Relaxed surfaces of MnSn2O5 (Cc)

Miller indices refer to the conventional cell with roughly a = 10.6 Å, b = 5.3 Å, c = 7.4 Å, beta = 111.1°. A slab's termination, or an adsorbate's site, needn't be the most stable one. Unless it was free, the lattice is the bulk crystal's, which may come from another functional.

A (10-1) slab (6 Mn, 30 O and 12 Sn atoms), relaxed in r2SCAN with the first 16 atoms held:
48
Lattice="5.3833 0 0 0 10.5435 0 0 0 23.759" pbc="T T F"
O 1.735 1.894 10.599
O 0.957 7.166 10.599
Mn 0.073 4.732 10.973
Mn 2.619 10.003 10.973
O 4.471 3.038 11.256
O 3.604 8.31 11.256
Sn 5.324 1.201 11.493
Sn 2.751 6.473 11.493
O 1.978 4.622 11.774
O 0.714 9.894 11.774
Sn 2.716 2.809 12.218
Sn 5.359 8.081 12.218
O 3.519 0.822 12.428
O 4.556 6.093 12.428
O 1.026 1.922 13.16
O 1.666 7.194 13.16
O 3.494 0.278 7.207
O 4.581 5.55 7.207
Mn 5.341 3.606 7.632
Mn 2.734 8.877 7.633
O 0.783 1.777 7.686
O 1.909 7.048 7.686
O 3.372 3.248 8.094
Sn 2.812 5.227 8.131
O 4.703 8.52 8.094
Sn 5.263 10.499 8.131
Sn 2.562 1.503 8.69
Sn 0.129 6.775 8.69
O 1.006 4.818 8.988
O 1.686 10.089 8.988
O 4.25 0.645 9.744
O 3.825 5.917 9.744
O 3.732 3.196 13.928
O 4.343 8.467 13.928
Mn 2.761 0.756 14.542
Mn 5.314 6.029 14.541
O 1.031 4.394 14.739
O 1.66 9.664 14.741
Sn 0.087 2.531 15.04
Sn 2.605 7.803 15.041
O 4.643 0.67 15.23
O 3.432 5.942 15.229
Sn 2.813 4.012 15.57
Sn 5.261 9.283 15.57
O 1.907 2.111 15.795
O 0.784 7.38 15.794
O 4.429 3.439 16.508
O 3.646 8.71 16.509

A (010) slab (8 Mn, 40 O and 16 Sn atoms), relaxed in r2SCAN:
64
Lattice="7.348 0 0 -3.5532 9.9268 0 0 0 24.4071" pbc="T T F"
O 5.657 0.14 7.216
O 3.021 1.627 7.207
O -1.113 5.872 7.295
O 1.11 4.319 7.39
O 4.191 8.041 7.433
Sn 3.869 0.127 8.076
Mn 2.698 3.311 8.075
Mn -0.675 3.558 8.08
Sn 0.671 6.134 8.17
Sn 4.538 6.313 8.282
Sn 3.746 9.775 8.283
O 0.536 8.083 8.687
O 4.814 4.292 8.92
O -0.33 1.792 9.02
O 2.577 5.956 9.061
O 1.876 0.01 9.228
O 4.339 0.947 9.939
O 0.133 5.047 9.894
O 2.306 3.101 10.11
O -2.065 6.769 10.062
O 3.03 9.202 10.104
Mn 1.157 8.4 10.701
Sn 6.194 1.246 10.822
Sn -1.746 4.91 10.806
Sn 2.496 1.247 10.872
Sn 1.98 4.942 10.904
Mn -2.409 8.495 10.958
O 5.985 3.09 11.559
O 1.521 6.753 11.75
O -0.546 9.226 11.692
O 0.662 0.889 11.79
O 3.814 5.081 11.858
O 5.591 0.117 12.549
O -1.115 5.852 12.617
O 3.298 1.79 12.657
O 1.231 4.262 12.715
O 4.208 8.054 12.849
Mn -0.632 3.531 13.45
Sn 0.719 6.21 13.535
Sn 0.203 9.905 13.504
Sn 4.417 6.209 13.585
Sn -3.522 9.874 13.601
Mn 2.934 3.437 13.707
O -0.289 1.806 14.345
O 4.806 4.238 14.303
O 0.529 8.064 14.297
O 1.91 0.084 14.513
O 2.562 5.91 14.468
O 0.099 4.973 15.179
O 4.353 0.993 15.347
O -2.107 6.755 15.387
O 3.037 9.256 15.488
O 2.312 3.12 15.72
Sn 6.314 1.35 16.125
Sn 5.522 4.812 16.124
Sn 2.447 1.17 16.238
Sn 2.091 5.09 16.331
Mn 0.919 8.273 16.333
Mn -2.453 8.521 16.328
O 5.967 3.078 16.974
O -0.668 9.283 17.018
O 0.663 0.909 17.112
O 3.879 5.104 17.191
O 1.243 6.589 17.2

A (10-1) slab (12 Mn, 60 O and 24 Sn atoms), relaxed in r2SCAN with the first 36 atoms held:
96
Lattice="10.5435 0 0 0 10.7665 0 0 0 24.6573" pbc="T T F"
O 7.194 3.718 10.599
O 1.922 4.357 10.599
O 7.194 9.101 10.599
O 1.922 9.74 10.599
O 8.404 0.957 11.497
O 3.133 1.735 11.497
O 8.404 6.34 11.497
O 3.133 7.118 11.497
Mn 5.97 0.073 11.872
Mn 0.698 2.619 11.872
Mn 5.97 5.456 11.872
Mn 0.698 8.002 11.872
O 9.548 3.604 12.154
O 4.277 4.471 12.154
O 9.548 8.987 12.154
O 4.277 9.855 12.154
Sn 7.711 2.751 12.392
Sn 2.439 5.324 12.392
Sn 7.711 8.134 12.392
Sn 2.439 10.708 12.392
O 0.589 0.714 12.672
O 5.86 1.978 12.672
O 0.589 6.097 12.672
O 5.86 7.361 12.672
Sn 4.047 2.716 13.116
Sn 9.319 5.359 13.116
Sn 4.047 8.099 13.116
Sn 9.319 10.743 13.116
O 2.06 3.519 13.326
O 7.332 4.556 13.326
O 2.06 8.902 13.326
O 7.332 9.939 13.326
O 3.16 1.026 14.058
O 8.432 1.666 14.058
O 3.16 6.409 14.058
O 8.432 7.049 14.058
O 0.259 1.189 7.485
O 5.525 1.5 7.479
O 1.517 3.556 8.098
O 6.732 4.539 8.11
O 1.459 8.915 8.111
O 6.785 9.901 8.097
Mn 4.959 0.039 8.321
Mn 10.231 2.648 8.323
Mn 4.784 5.32 8.57
O 2.983 6.261 8.581
O 8.251 7.196 8.577
Mn 10.055 8.136 8.573
O 3.123 0.737 8.663
O 8.395 1.951 8.664
Sn 1.122 0.006 8.861
Sn 6.394 2.679 8.854
O 9.775 4.586 8.943
O 4.502 8.868 8.94
Sn 1.182 5.302 9.029
Sn 6.452 8.157 9.033
O 4.487 3.472 9.273
O 9.756 9.985 9.27
Sn 7.985 5.384 9.541
Sn 2.713 8.075 9.546
Sn 8.038 0.143 9.573
Sn 2.769 2.544 9.567
O 6.023 6.372 9.888
O 0.75 7.081 9.886
O 6.147 0.922 9.971
O 0.876 1.772 9.975
O 4.483 3.665 14.945
O 9.754 4.412 14.943
O 4.374 9.05 14.883
O 9.643 9.79 14.885
Mn 2.128 2.695 15.302
Mn 7.4 5.381 15.304
Mn 1.904 8.148 15.459
Mn 7.176 10.697 15.452
O 5.542 1.043 15.744
Sn 9.027 2.628 15.721
Sn 3.756 5.446 15.723
O 0.27 7.033 15.741
O 0.38 1.842 15.795
O 5.652 6.237 15.789
Sn 3.72 0.07 15.968
Sn 8.992 8.009 15.972
O 7.328 3.623 16.092
O 2.054 4.455 16.09
O 7.096 8.775 16.153
O 1.824 10.07 16.153
Sn 5.2 8.132 16.514
Sn 10.47 10.712 16.514
O 3.078 1.902 16.633
O 8.35 6.176 16.634
O 8.635 0.941 16.734
O 3.365 7.134 16.734
Sn 5.341 2.797 16.768
Sn 0.07 5.279 16.766
O 9.833 9.098 17.449
O 4.557 9.745 17.446

A (31-4) slab (12 Mn, 60 O and 24 Sn atoms), relaxed in r2SCAN with the first 40 atoms held:
96
Lattice="9.6664 0 0 -0.0973 11.8379 0 0 0 25.5392" pbc="T T F"
O 0.071 10.594 10.416
O 4.237 6.031 10.499
O 2.193 8.278 10.572
O 7.003 6.167 11.477
O 4.786 8.443 11.536
O 1.312 1.706 11.633
O 2.822 11.013 11.58
O 9.01 3.913 11.677
Sn 1.451 3.732 11.828
Sn 3.219 1.128 11.935
Mn 9.421 6.486 11.912
Sn 3.21 7.026 11.919
Sn 1.304 9.704 11.865
Mn 9.348 0.633 11.959
O 1.679 5.734 12.035
O 5.338 1.167 12.131
O 3.452 3.265 12.063
O 9.407 8.442 12.215
O 7.363 10.689 12.287
O 2.506 8.578 13.193
O 8.089 1.586 13.296
O 6.482 4.118 13.349
O 0.289 10.854 13.252
O 4.513 6.324 13.393
Sn 6.621 6.143 13.544
Sn 6.571 0.277 13.581
Mn 4.925 8.898 13.628
Sn 8.38 9.437 13.635
Mn 4.851 3.044 13.674
Sn 8.388 3.539 13.65
O 0.841 3.578 13.847
O 8.622 5.676 13.779
O 6.848 8.145 13.75
O 4.91 10.853 13.93
O 2.963 1.262 14.003
O 7.676 10.989 14.909
O 5.556 1.427 14.968
O 3.592 3.997 15.011
O 1.985 6.529 15.065
O 0.016 8.735 15.109
O 1.626 3.383 7.209
Sn 2.835 1.837 7.671
O 2.051 6.258 7.859
O 0.418 8.634 8.097
O 1.147 0.755 8.195
O 8.386 11.228 8.255
Sn 0.646 10.637 8.444
Sn 0.962 4.705 8.497
O 2.573 10.098 8.469
Mn 9.014 1.568 8.624
Sn 2.424 8.037 8.553
O 8.846 3.57 8.726
Mn 8.551 7.49 8.678
O 6.921 6.152 8.842
O 4.435 8.275 8.79
O 9.45 5.948 9.759
O 7.298 8.701 9.78
O 5.695 11.27 9.761
O 3.912 1.632 9.921
O 2.074 3.905 9.915
O 6.136 3.411 10.035
Sn 5.755 7.328 10.049
Mn 4.079 10.045 10.044
Sn 7.754 4.686 10.061
Sn 7.596 10.643 10.082
Sn 5.91 1.41 10.208
Mn 4.122 4.029 10.234
O 7.911 0.965 10.365
Sn 3.848 5.906 15.231
Sn 3.986 0.03 15.383
Sn 2.107 2.651 15.414
Sn 2.113 8.537 15.401
Mn 0.45 11.282 15.418
Mn 0.26 5.481 15.516
O 2.387 10.535 15.547
O 5.907 5.965 15.613
O 8.114 3.754 15.675
O 4.175 8.003 15.677
O 0.55 1.358 15.966
O 3.49 1.588 16.613
O 1.067 3.857 16.644
O 8.575 6.47 16.746
Mn 5.796 7.595 16.801
Sn 7.231 11.064 16.899
Mn 5.559 1.789 17.033
O 5.289 11.586 16.984
Sn 9.086 2.631 17.061
Sn 9.094 8.414 17.05
O 7.032 8.993 17.129
O 9.123 10.514 17.241
O 7.5 1.247 17.287
O 5.641 3.55 17.267
Sn 7.101 4.939 17.253
O 1.385 8.245 17.279
O 6.161 6.504 18.132
O 8.347 3.869 18.396

A (11-1) slab (6 Mn, 30 O and 12 Sn atoms, net moment 0.4 μB), relaxed in r2SCAN with the first 16 atoms held:
48
Lattice="5.9565 0 0 1.1833 7.7582 0 0 0 26.1122" pbc="T T F"
O 5.276 3.191 11.389
Mn 2.061 7.684 11.403
O 2.383 4.042 11.488
Sn 3.511 2.301 11.826
O 4.481 0.429 11.993
Sn 6.429 4.595 12.243
O 1.744 1.431 12.353
O 4.921 5.67 13.038
O 1.577 6.279 13.006
Mn 3.166 4.985 13.642
O 3.495 2.831 13.825
Sn 5.918 7.25 13.857
O 0.9 3.761 14.11
Sn 1.664 1.815 14.33
O 5.802 1.025 14.639
O 2.936 0.206 14.724
O 1.82 0.96 7.012
O 4.864 1.879 7.388
Mn 4.062 5.861 7.386
Sn 0.087 0.222 7.703
O 2.147 6.122 7.778
Sn 2.958 2.243 8.005
O 5.44 6.99 8.068
O 3.934 4.118 8.538
O 1.414 3.397 8.698
Mn 5.567 2.852 9.339
Sn 2.316 5.004 9.576
O 5.926 0.635 9.674
O 3.296 1.509 9.884
Sn 5.284 7.337 10.112
O 3.46 6.526 10.336
O 6.496 5.683 10.438
O 2.854 5.479 15.607
Mn 4.368 2.091 15.684
O 5.918 6.317 15.721
Sn 1.091 4.577 16.021
O 2.092 2.672 16.214
O 5.329 3.602 16.489
Sn 3.934 6.84 16.606
O 3.864 0.719 17.358
O 1.24 0.113 17.571
Mn 6.544 7.024 17.887
O 1.149 5.101 17.982
Sn 2.225 1.918 18.131
O 4.718 5.948 18.284
Sn 5.286 3.957 18.458
O 3.561 3.125 18.969
O 0.565 2.492 19.052
